Relaxed structures: P4/nmm NaMgAs(101) on I4/mmm Pr2O2Te(103)

4 cells of NaMgAs(101) on 4 of Pr2O2Te(103), with [10-1] along [010]; the film is strained by +2.1% and −2.0% in the plane and +0.5% along its normal. The learned potential PET-MAD placed the film on the substrate, for up to three pairs of terminations. DFT then relaxed up to 6 Å on each side of the interface, with the rest of the substrate held and the rest of the film rigid, and the same atoms of each slab alone.

The interface (40 As, 40 Mg, 40 Na, 56 O, 56 Pr and 28 Te atoms), relaxed in r2SCAN+rVV10:
260
Lattice="-8.1568 0 0 0 -17.8297 0 0 0 51.84" pbc="T T F"
O -6.116 -13.821 6.79
O -2.038 -13.821 6.79
O -8.155 -4.906 6.79
O -4.077 -4.906 6.79
Pr -6.12 -16.088 7.483
Pr -2.042 -16.088 7.483
Pr -4.083 -12.95 7.5
Pr -0.005 -12.95 7.5
Te -6.124 -9.979 7.472
Te -2.046 -9.979 7.472
Pr -4.081 -7.173 7.483
Pr -0.002 -7.173 7.483
Pr -6.122 -4.035 7.5
Pr -2.044 -4.035 7.5
Te -4.085 -1.065 7.472
Te -0.006 -1.065 7.472
O -4.079 -15.18 8.236
O -0.001 -15.18 8.236
O -6.118 -6.265 8.236
O -2.04 -6.265 8.236
O -6.117 -16.52 9.749
O -2.039 -16.52 9.749
O -4.078 -7.605 9.749
O 0.001 -7.605 9.749
Te -6.117 -12.779 10.438
Te -2.039 -12.779 10.438
Pr -4.081 -9.913 10.367
Pr -0.002 -9.913 10.367
Te -4.078 -3.864 10.438
Te 0 -3.864 10.438
Pr -6.12 -0.999 10.367
Pr -2.041 -0.999 10.367
Pr -4.079 -15.664 10.592
Pr -0.001 -15.664 10.592
Pr -6.118 -6.749 10.592
Pr -2.04 -6.749 10.592
O -6.118 -9.01 11.222
O -2.039 -9.01 11.222
O -4.079 -0.095 11.222
O 0 -0.095 11.222
O -4.078 -10.393 12.723
O 0 -10.393 12.723
O -6.118 -1.478 12.723
O -2.039 -1.478 12.723
Pr -4.078 -12.651 13.395
Pr 0 -12.651 13.395
Pr -6.118 -3.736 13.395
Pr -2.039 -3.736 13.395
Te -6.118 -15.55 13.464
Te -2.039 -15.55 13.464
Pr -6.118 -9.534 13.533
Pr -2.039 -9.534 13.533
Te -4.078 -6.635 13.464
Te 0 -6.635 13.464
Pr -4.078 -0.619 13.533
Pr 0 -0.619 13.533
O -6.118 -11.792 14.206
O -2.039 -11.792 14.206
O -4.078 -2.877 14.206
O 0 -2.877 14.206
O -4.078 -13.191 15.689
O 0 -13.191 15.689
O -6.118 -4.277 15.689
O -2.039 -4.277 15.689
Pr -4.078 -15.45 16.362
Pr 0 -15.45 16.362
Te -4.078 -9.434 16.431
Te 0 -9.434 16.431
Pr -6.118 -6.535 16.362
Pr -2.039 -6.535 16.362
Te -6.118 -0.519 16.431
Te -2.039 -0.519 16.431
Pr -6.118 -12.332 16.5
Pr -2.039 -12.332 16.5
Pr -4.078 -3.417 16.5
Pr 0 -3.417 16.5
O -6.118 -14.591 17.172
O -2.039 -14.591 17.172
O -4.078 -5.676 17.172
O 0 -5.676 17.172
O -4.078 -15.99 18.656
O 0 -15.99 18.656
O -6.118 -7.075 18.656
O -2.039 -7.075 18.656
Pr -6.118 -9.334 19.328
Pr -2.039 -9.334 19.328
Pr -4.078 -0.419 19.328
Pr 0 -0.419 19.328
Te -4.078 -12.232 19.397
Te 0 -12.232 19.397
Te -6.118 -3.317 19.397
Te -2.039 -3.317 19.397
Pr -6.118 -15.131 19.466
Pr -2.039 -15.131 19.466
Pr -4.078 -6.216 19.466
Pr 0 -6.216 19.466
O -6.118 -17.389 20.139
O -2.039 -17.389 20.139
O -4.078 -8.475 20.139
O 0 -8.475 20.139
O -6.083 -9.898 21.625
O -2.019 -9.891 21.608
O -4.105 -0.979 21.618
O -0.019 -0.961 21.627
Pr -6.044 -12.148 22.335
Pr -1.964 -12.14 22.281
Pr -4.15 -3.215 22.347
Pr -0.063 -3.223 22.283
Te -8.124 -14.997 22.38
Te -4.048 -15.004 22.436
Pr -8.133 -9.022 22.437
Pr -4.051 -9.005 22.435
Te -2.08 -6.074 22.362
Pr -6.13 -0.075 22.449
Pr -2.068 -0.104 22.439
Te -6.136 -6.115 22.451
O -8.082 -11.285 23.097
O -4.01 -11.292 23.142
O -6.19 -2.356 23.14
O -2.097 -2.371 23.126
O -1.893 -12.657 24.606
O -0.113 -3.771 24.587
O -5.96 -12.66 24.727
O -4.241 -3.715 24.719
Te -2.13 -8.873 25.145
Te -3.991 -17.806 25.229
Te -8.031 -17.74 25.231
Pr -1.8 -14.925 25.252
Te -6.2 -8.918 25.301
Pr -0.255 -6.058 25.291
Pr -8.062 -11.751 25.413
Pr -3.908 -11.747 25.402
Pr -4.321 -5.924 25.41
Pr -2.095 -2.883 25.419
Pr -6.302 -2.808 25.421
Pr -5.806 -14.843 25.54
O -2.241 -5.158 26.035
O -3.737 -14.02 26.129
O -7.967 -14.027 26.181
O -6.411 -5.109 26.179
Mg -7.267 -9.15 27.949
Mg -7.061 -4.927 28.038
Mg -7.669 -0.23 28.04
Na -2.765 -0.089 27.959
Mg -7.886 -13.832 28.143
Na -2.409 -9.016 28.084
Na -2.873 -13.812 28.28
Na -2.22 -4.967 28.261
As -0.476 -2.675 28.348
As -0.687 -11.364 28.528
As -0.371 -6.998 28.772
As -0.922 -15.984 29.032
As -5.456 -13.787 29.15
As -5.284 -0.307 29.244
As -4.988 -9.353 29.285
As -4.832 -4.777 29.3
Mg -6.474 -11.493 29.856
Mg -6.158 -7.066 29.948
Mg -6.377 -2.581 29.861
Mg -6.57 -15.978 29.99
Na -2.993 -2.545 30.448
Na -2.993 -11.329 30.55
Na -3.271 -16.056 30.665
Na -2.924 -7.045 30.682
Na -0.284 -9.203 31.34
Na -0.409 -13.832 31.443
Na -0.267 -4.902 31.397
Na -0.403 -0.259 31.414
Mg -5.357 -13.717 31.823
Mg -5.263 -9.307 31.879
Mg -5.219 -4.802 31.881
Mg -5.363 -0.389 31.869
As -6.606 -11.497 32.62
As -6.538 -7.044 32.635
As -6.606 -2.635 32.609
As -6.586 -15.962 32.696
As -2.908 -13.729 32.916
As -2.894 -0.38 32.939
As -2.817 -9.279 32.959
As -2.803 -4.82 32.97
Mg -4.154 -15.969 33.734
Mg -4.154 -11.512 33.734
Mg -4.154 -7.054 33.734
Mg -4.154 -2.597 33.734
Na -0.873 -15.967 34.245
Na -0.873 -11.509 34.245
Na -0.873 -7.052 34.245
Na -0.873 -2.595 34.245
Na -6.322 -13.747 35.095
Na -6.322 -9.289 35.095
Na -6.322 -4.832 35.095
Na -6.322 -0.374 35.095
Mg -3.038 -13.736 35.609
Mg -3.038 -9.279 35.609
Mg -3.038 -4.822 35.609
Mg -3.038 -0.364 35.609
As -4.329 -15.961 36.393
As -4.329 -11.503 36.393
As -4.329 -7.046 36.393
As -4.329 -2.588 36.393
As -0.617 -13.743 36.686
As -0.617 -9.286 36.686
As -0.617 -4.828 36.686
As -0.617 -0.371 36.686
Mg -1.909 -15.969 37.469
Mg -1.909 -11.512 37.469
Mg -1.909 -7.054 37.469
Mg -1.909 -2.597 37.469
Na -6.784 -15.967 37.98
Na -6.784 -11.509 37.98
Na -6.784 -7.052 37.98
Na -6.784 -2.595 37.98
Na -4.077 -13.747 38.831
Na -4.077 -9.289 38.831
Na -4.077 -4.832 38.831
Na -4.077 -0.374 38.831
Mg -0.793 -13.736 39.345
Mg -0.793 -9.279 39.345
Mg -0.793 -4.822 39.345
Mg -0.793 -0.364 39.345
As -2.084 -15.961 40.129
As -2.084 -11.503 40.129
As -2.084 -7.046 40.129
As -2.084 -2.588 40.129
As -6.516 -13.737 40.401
As -6.516 -9.279 40.401
As -6.516 -4.822 40.401
As -6.516 -0.364 40.401
Mg -7.801 -15.966 41.183
Mg -7.801 -11.509 41.183
Mg -7.801 -7.052 41.183
Mg -7.801 -2.594 41.183
Na -4.589 -15.969 41.618
Na -4.589 -11.511 41.618
Na -4.589 -7.054 41.618
Na -4.589 -2.596 41.618
Na -1.863 -13.738 42.531
Na -1.863 -9.28 42.531
Na -1.863 -4.823 42.531
Na -1.863 -0.365 42.531
Mg -6.715 -13.737 43.102
Mg -6.715 -9.28 43.102
Mg -6.715 -4.822 43.102
Mg -6.715 -0.365 43.102
As -7.978 -15.965 43.805
As -7.978 -11.507 43.805
As -7.978 -7.05 43.805
As -7.978 -2.592 43.805
As -4.29 -13.738 44.329
As -4.29 -9.281 44.329
As -4.29 -4.823 44.329
As -4.29 -0.366 44.329
Mg -5.576 -15.967 44.826
Mg -5.576 -11.51 44.826
Mg -5.576 -7.052 44.826
Mg -5.576 -2.595 44.826
Na -2.374 -15.964 45.09
Na -2.374 -11.507 45.09
Na -2.374 -7.049 45.09
Na -2.374 -2.592 45.09

The strained slab of P4/nmm NaMgAs(101) alone (40 As, 40 Mg and 40 Na atoms), relaxed in r2SCAN+rVV10:
120
Lattice="-8.1568 0 0 0 -17.8297 0 0 0 30.24" pbc="T T F"
Na -2.558 -13.724 6.533
Na -2.558 -9.266 6.533
Na -2.558 -4.809 6.533
Na -2.558 -0.351 6.533
Mg -7.509 -13.726 6.814
Mg -7.509 -9.269 6.814
Mg -7.509 -4.811 6.814
Mg -7.509 -0.354 6.814
As -0.641 -15.954 7.311
As -0.641 -11.497 7.311
As -0.641 -7.04 7.311
As -0.641 -2.582 7.311
As -5.109 -13.727 7.823
As -5.109 -9.27 7.823
As -5.109 -4.812 7.823
As -5.109 -0.355 7.823
Mg -6.361 -15.956 8.523
Mg -6.361 -11.498 8.523
Mg -6.361 -7.041 8.523
Mg -6.361 -2.583 8.523
Na -3.06 -15.955 9.113
Na -3.06 -11.498 9.113
Na -3.06 -7.04 9.113
Na -3.06 -2.583 9.113
Na -0.346 -13.73 10.036
Na -0.346 -9.272 10.036
Na -0.346 -4.815 10.036
Na -0.346 -0.357 10.036
Mg -5.284 -13.728 10.457
Mg -5.284 -9.271 10.457
Mg -5.284 -4.814 10.457
Mg -5.284 -0.356 10.457
As -6.568 -15.957 11.238
As -6.568 -11.5 11.238
As -6.568 -7.042 11.238
As -6.568 -2.585 11.238
As -2.849 -13.729 11.529
As -2.849 -9.272 11.529
As -2.849 -4.814 11.529
As -2.849 -0.357 11.529
Mg -4.136 -15.959 12.316
Mg -4.136 -11.502 12.316
Mg -4.136 -7.045 12.316
Mg -4.136 -2.587 12.316
Na -0.854 -15.957 12.827
Na -0.854 -11.5 12.827
Na -0.854 -7.042 12.827
Na -0.854 -2.585 12.827
Na -6.304 -13.737 13.678
Na -6.304 -9.279 13.678
Na -6.304 -4.822 13.678
Na -6.304 -0.364 13.678
Mg -3.02 -13.727 14.191
Mg -3.02 -9.269 14.191
Mg -3.02 -4.812 14.191
Mg -3.02 -0.354 14.191
As -4.311 -15.951 14.975
As -4.311 -11.493 14.975
As -4.311 -7.036 14.975
As -4.311 -2.578 14.975
As -0.599 -13.733 15.268
As -0.599 -9.276 15.268
As -0.599 -4.818 15.268
As -0.599 -0.361 15.268
Mg -1.891 -15.959 16.052
Mg -1.891 -11.502 16.052
Mg -1.891 -7.045 16.052
Mg -1.891 -2.587 16.052
Na -6.766 -15.957 16.563
Na -6.766 -11.5 16.563
Na -6.766 -7.042 16.563
Na -6.766 -2.585 16.563
Na -4.059 -13.737 17.414
Na -4.059 -9.279 17.414
Na -4.059 -4.822 17.414
Na -4.059 -0.364 17.414
Mg -0.775 -13.727 17.927
Mg -0.775 -9.269 17.927
Mg -0.775 -4.812 17.927
Mg -0.775 -0.354 17.927
As -2.066 -15.951 18.711
As -2.066 -11.493 18.711
As -2.066 -7.036 18.711
As -2.066 -2.578 18.711
As -6.498 -13.727 18.984
As -6.498 -9.27 18.984
As -6.498 -4.812 18.984
As -6.498 -0.355 18.984
Mg -7.783 -15.957 19.766
Mg -7.783 -11.499 19.766
Mg -7.783 -7.042 19.766
Mg -7.783 -2.584 19.766
Na -4.571 -15.959 20.201
Na -4.571 -11.502 20.201
Na -4.571 -7.044 20.201
Na -4.571 -2.587 20.201
Na -1.844 -13.728 21.113
Na -1.844 -9.27 21.113
Na -1.844 -4.813 21.113
Na -1.844 -0.355 21.113
Mg -6.696 -13.727 21.685
Mg -6.696 -9.27 21.685
Mg -6.696 -4.812 21.685
Mg -6.696 -0.355 21.685
As -7.96 -15.955 22.388
As -7.96 -11.497 22.388
As -7.96 -7.04 22.388
As -7.96 -2.583 22.388
As -4.272 -13.729 22.911
As -4.272 -9.271 22.911
As -4.272 -4.814 22.911
As -4.272 -0.356 22.911
Mg -5.558 -15.957 23.409
Mg -5.558 -11.5 23.409
Mg -5.558 -7.043 23.409
Mg -5.558 -2.585 23.409
Na -2.355 -15.954 23.672
Na -2.355 -11.497 23.672
Na -2.355 -7.039 23.672
Na -2.355 -2.582 23.672
